Relaxed structures: P213 CoSi(110) on Fm-3m Co(110)

1 cell of CoSi(110) on 3 of Co(110), with [001] along [1-1-2]; the film is strained by −2.0% and −2.0% in the plane and +1.7% along its normal. The learned potential PET-MAD placed the film on the substrate, for up to three pairs of terminations. DFT then relaxed up to 6 Å on each side of the interface, with the rest of the substrate held and the rest of the film rigid, and the same atoms of each slab alone.

The interface (46 Co and 16 Si atoms), relaxed in r2SCAN+rVV10:
62
Lattice="2.4765 3.5023 0 -4.953 3.5023 0 0 0 38.4" pbc="T T F"
Co -1.238 1.751 7.147
Co 1.238 1.751 7.147
Co -1.238 5.253 7.147
Co 0 0 8.385
Co -2.477 3.502 8.385
Co 0 3.502 8.385
Co -1.238 1.751 9.624
Co 1.238 1.751 9.624
Co -1.238 5.253 9.624
Co 0 0 10.862
Co -2.477 3.502 10.862
Co 0 3.502 10.862
Co -1.238 1.751 12.1
Co 1.238 1.751 12.1
Co -1.238 5.253 12.1
Co -2.478 3.499 13.345
Co -0.004 3.507 13.338
Co 2.472 3.498 13.342
Co -1.241 1.748 14.582
Co 1.234 1.746 14.554
Co -1.246 5.253 14.594
Co -2.48 3.488 15.83
Co -0.008 3.509 15.79
Co 2.461 3.498 15.816
Co -3.72 5.231 16.933
Co -1.251 1.749 17.048
Co -1.269 5.268 17.12
Co -0.053 3.514 18.207
Co -0.031 0.023 18.299
Co -2.451 3.443 18.368
Si -3.592 5.198 19.2
Si -1.375 1.789 19.585
Co -1.265 5.307 19.735
Co 0.236 3.211 20.564
Co 0.212 0.594 20.806
Co -2.26 3.421 21.218
Si -2.971 5.548 21.496
Si -0.533 4.831 21.934
Si -0.564 2.169 22.37
Si -3.918 3.594 22.94
Co 1.24 3.591 22.981
Co -2.261 4.971 23.619
Co -2.267 2.344 23.871
Co 0.209 1.683 24.522
Si -0.538 3.802 24.533
Si 1.946 3.042 25.135
Si -3.007 3.914 25.526
Si -1.463 1.83 26.101
Co -1.229 5.331 26.107
Co 0.205 3.22 26.749
Co 0.212 0.579 27.002
Co -2.275 3.441 27.649
Si -3.006 5.543 27.684
Si -0.557 4.801 28.265
Si -0.527 2.159 28.627
Co 1.258 3.575 29.153
Si -3.909 3.565 29.365
Co -2.28 4.99 29.894
Co -2.224 2.286 30.08
Co 0.209 1.714 30.724
Si -0.584 3.799 30.775
Si 1.876 3.142 31.311

The strained slab of P213 CoSi(110) alone (16 Co and 16 Si atoms), relaxed in r2SCAN+rVV10:
32
Lattice="2.4765 3.5023 0 -4.953 3.5023 0 0 0 25.6" pbc="T T F"
Si -2.903 3.883 6.752
Si -1.461 1.764 7.278
Co -1.218 5.335 7.366
Co 0.119 3.216 8.001
Co 0.223 0.565 8.178
Si -3.054 5.573 8.753
Co -2.292 3.438 8.919
Si -0.548 4.786 9.466
Si -0.531 2.136 9.835
Si -3.963 3.567 10.419
Co 1.236 3.567 10.452
Co -2.295 4.951 11.094
Co -2.27 2.326 11.364
Co 0.193 1.677 11.989
Si -0.554 3.794 12.008
Si 1.931 3.03 12.607
Si -3.023 3.902 12.999
Si -1.478 1.818 13.573
Co -1.244 5.319 13.579
Co 0.189 3.208 14.222
Co 0.197 0.567 14.474
Co -2.29 3.429 15.122
Si -3.022 5.53 15.156
Si -0.573 4.789 15.737
Si -0.542 2.147 16.1
Co 1.242 3.563 16.625
Si -3.925 3.553 16.838
Co -2.296 4.978 17.367
Co -2.24 2.274 17.552
Co 0.193 1.702 18.196
Si -0.6 3.787 18.248
Si 1.861 3.13 18.783
